Relaxed crystal structures

Cs3VO(CO3)(O2)2 (Cm), relaxed in r2SCAN:
{"group": "Cm", "cell": {"a": 9.443, "b": 10.115, "c": 6.179, "beta": 123.28}, "sites": [["Cs", "2a", 0, 0, 0], ["Cs", "4b", 0.0322, 0.2807, 0.5468], ["V", "2a", 0.4039, 0, 0.9145], ["C", "2a", 0.7266, 0, 0.2421], ["O", "2a", 0.3003, 0, 0.6003], ["O", "2a", 0.634, 0, 0.3354], ["O", "2a", 0.6407, 0, 0.9859], ["O", "2a", 0.8857, 0, 0.3768], ["O", "4b", 0.2978, 0.127, 0.9971], ["O", "4b", 0.4259, 0.1895, 0.9728]]}

RbMoB3O8 (P1), relaxed in r2SCAN:
{"group": "P1", "cell": {"a": 7.224, "b": 7.39, "c": 3.943, "alpha": 88.04, "beta": 89.55, "gamma": 71.39}, "sites": [["Rb", "1a", 0.902, 0.512, 0.5], ["Mo", "1a", 0.4445, 0.3655, 0.0735], ["B", "1a", 0.1572, 0.0948, -0.0034], ["B", "1a", 0.1325, 0.778, -0.0164], ["B", "1a", 0.8362, 0.0495, -0.0094], ["O", "1a", 0.2429, 0.8981, -0.0093], ["O", "1a", 0.9514, 0.1672, -0.0129], ["O", "1a", 0.9284, 0.8539, -0.0257], ["O", "1a", 0.2524, 0.219, 0.017], ["O", "1a", 0.2043, 0.5869, 0.9906], ["O", "1a", 0.6418, 0.1177, 1.0163], ["O", "1a", 0.4294, 0.3605, 0.5113], ["O", "1a", 0.6037, 0.4924, 0.0048]]}

RbWB3O8 (P1), relaxed in r2SCAN:
{"group": "P1", "cell": {"a": 7.263, "b": 7.413, "c": 3.849, "alpha": 87.91, "beta": 89.67, "gamma": 71.2}, "sites": [["Rb", "1a", 0.902, 0.512, 0.5], ["W", "1a", 0.4488, 0.3645, 0.0521], ["B", "1a", 0.1615, 0.093, 0.0057], ["B", "1a", 0.1371, 0.7774, -0.0131], ["B", "1a", 0.8421, 0.048, 0.0006], ["O", "1a", 0.2468, 0.8966, -0.0061], ["O", "1a", 0.9565, 0.1648, 0.0065], ["O", "1a", 0.9339, 0.8529, -0.0179], ["O", "1a", 0.2564, 0.2164, 0.0194], ["O", "1a", 0.2098, 0.5865, 0.9887], ["O", "1a", 0.648, 0.1174, 0.0181], ["O", "1a", 0.4309, 0.3575, 0.5149], ["O", "1a", 0.6091, 0.4934, 0.0044]]}

CsWB3O8 (P1), relaxed in r2SCAN:
{"group": "P1", "cell": {"a": 7.361, "b": 7.456, "c": 3.908, "alpha": 87.21, "beta": 89.9, "gamma": 70.27}, "sites": [["Cs", "1a", 0.902, 0.512, 0.5], ["W", "1a", 0.4594, 0.3446, 0.0622], ["B", "1a", 0.1775, 0.075, 0.0139], ["B", "1a", 0.1538, 0.7614, -0.0172], ["B", "1a", 0.8603, 0.0348, 0.0071], ["O", "1a", 0.2624, 0.8784, -0.0043], ["O", "1a", 0.9738, 0.1486, 0.0263], ["O", "1a", 0.9524, 0.8411, -0.029], ["O", "1a", 0.2736, 0.1952, 0.0224], ["O", "1a", 0.2241, 0.5701, 0.9853], ["O", "1a", 0.6676, 0.1023, 0.0284], ["O", "1a", 0.4438, 0.3365, 0.5161], ["O", "1a", 0.6103, 0.478, 0.0062]]}

KWB3O8 (P1), relaxed in r2SCAN:
{"group": "P1", "cell": {"a": 7.247, "b": 7.384, "c": 3.912, "alpha": 77.74, "beta": 74.15, "gamma": 71.22}, "sites": [["K", "1a", 0.902, 0.512, 0.5], ["W", "1a", 0.5025, 0.3455, 0.3196], ["B", "1a", 0.2157, 0.0753, 0.3458], ["B", "1a", 0.2025, 0.7649, 0.272], ["B", "1a", 0.9084, 0.0377, 0.2615], ["O", "1a", 0.3055, 0.8801, 0.3229], ["O", "1a", 1.015, 0.1505, 0.3169], ["O", "1a", 1.009, 0.8472, 0.2145], ["O", "1a", 0.3049, 0.1901, 0.4168], ["O", "1a", 0.2688, 0.5716, 1.2957], ["O", "1a", 0.7139, 0.1042, 0.2572], ["O", "1a", 0.491, 0.3363, 0.7801], ["O", "1a", 0.6681, 0.4848, 0.1274]]}

NaWB3O8 (P1), relaxed in r2SCAN:
{"group": "P1", "cell": {"a": 6.938, "b": 7.174, "c": 3.946, "alpha": 70.74, "beta": 65.59, "gamma": 74.25}, "sites": [["Na", "1a", 0.902, 0.512, 0.5], ["W", "1a", 0.4914, 0.3645, 0.4365], ["B", "1a", 0.1814, 0.0832, 0.5296], ["B", "1a", 0.1794, 0.7786, 0.4108], ["B", "1a", 0.8776, 0.044, 0.419], ["O", "1a", 0.2807, 0.8946, 0.4778], ["O", "1a", 0.9792, 0.1563, 0.5004], ["O", "1a", 0.9815, 0.8555, 0.3655], ["O", "1a", 0.2635, 0.1958, 0.6292], ["O", "1a", 0.2519, 0.5851, 1.4096], ["O", "1a", 0.6835, 0.1127, 0.3931], ["O", "1a", 0.4787, 0.3602, 0.8934], ["O", "1a", 0.6986, 0.5064, 0.142]]}

TlWB3O8 (P1), relaxed in PBEsol:
{"group": "P1", "cell": {"a": 7.306, "b": 7.403, "c": 3.873, "alpha": 82.92, "beta": 81.59, "gamma": 71.01}, "sites": [["Tl", "1a", 0.91, 0.51, 0.54], ["W", "1a", 0.5139, 0.3439, 0.2527], ["B", "1a", 0.234, 0.0728, 0.2466], ["B", "1a", 0.2113, 0.7606, 0.191], ["B", "1a", 0.919, 0.0346, 0.1941], ["O", "1a", 0.3202, 0.8768, 0.2257], ["O", "1a", 0.0308, 0.1489, 0.2372], ["O", "1a", 0.0136, 0.8418, 0.1485], ["O", "1a", 0.3317, 0.1897, 0.2919], ["O", "1a", 0.2822, 0.5678, 0.2105], ["O", "1a", 0.7247, 0.1039, 0.2005], ["O", "1a", 0.504, 0.3365, 0.7165], ["O", "1a", 0.674, 0.4818, 0.1317]]}

KWB3O8 (P1), relaxed in r2SCAN:
{"group": "P1", "cell": {"a": 5.462, "b": 6.718, "c": 7.033, "alpha": 104.03, "beta": 108.77, "gamma": 122.51}, "sites": [["K", "1a", 0.497, 0.301, 0.718], ["W", "1a", 1.0245, 0.5464, 0.4079], ["B", "1a", 0.2564, -0.0246, 0.219], ["B", "1a", 1.0148, 0.161, 0.0805], ["B", "1a", 1.0596, 0.8917, 0.8278], ["O", "1a", 0.0691, 0.068, 0.2262], ["O", "1a", 0.1355, 0.81, 0.9785], ["O", "1a", 1.064, 0.1071, 0.8975], ["O", "1a", 0.6342, 0.2332, 0.3537], ["O", "1a", 0.2197, 0.8232, 0.3394], ["O", "1a", 0.9227, 0.3133, 0.1112], ["O", "1a", 0.9909, 0.7736, 0.6091], ["O", "1a", 0.3604, 0.6012, 0.613]]}

KWB3O8 (P1), relaxed in r2SCAN:
{"group": "P1", "cell": {"a": 4.583, "b": 6.81, "c": 6.515, "alpha": 110.8, "beta": 100.17, "gamma": 101.99}, "sites": [["K", "1a", 0.727, 0.012, 0.468], ["W", "1a", 0.3736, 0.3056, 0.1643], ["B", "1a", 0.3584, -0.1361, -0.1218], ["B", "1a", 0.7862, -0.2671, 0.7572], ["B", "1a", 0.0798, 0.557, -0.0682], ["O", "1a", 1.091, 0.3717, 0.9714], ["O", "1a", 0.3298, 0.7366, 0.0185], ["O", "1a", 1.0558, 0.883, 0.7834], ["O", "1a", 0.5533, 0.0951, 1.0329], ["O", "1a", 0.2108, 0.2267, 0.3539], ["O", "1a", -0.1963, 0.548, -0.2], ["O", "1a", 0.6801, 0.5386, 0.3219], ["O", "1a", 0.5103, 0.7754, 0.7072]]}
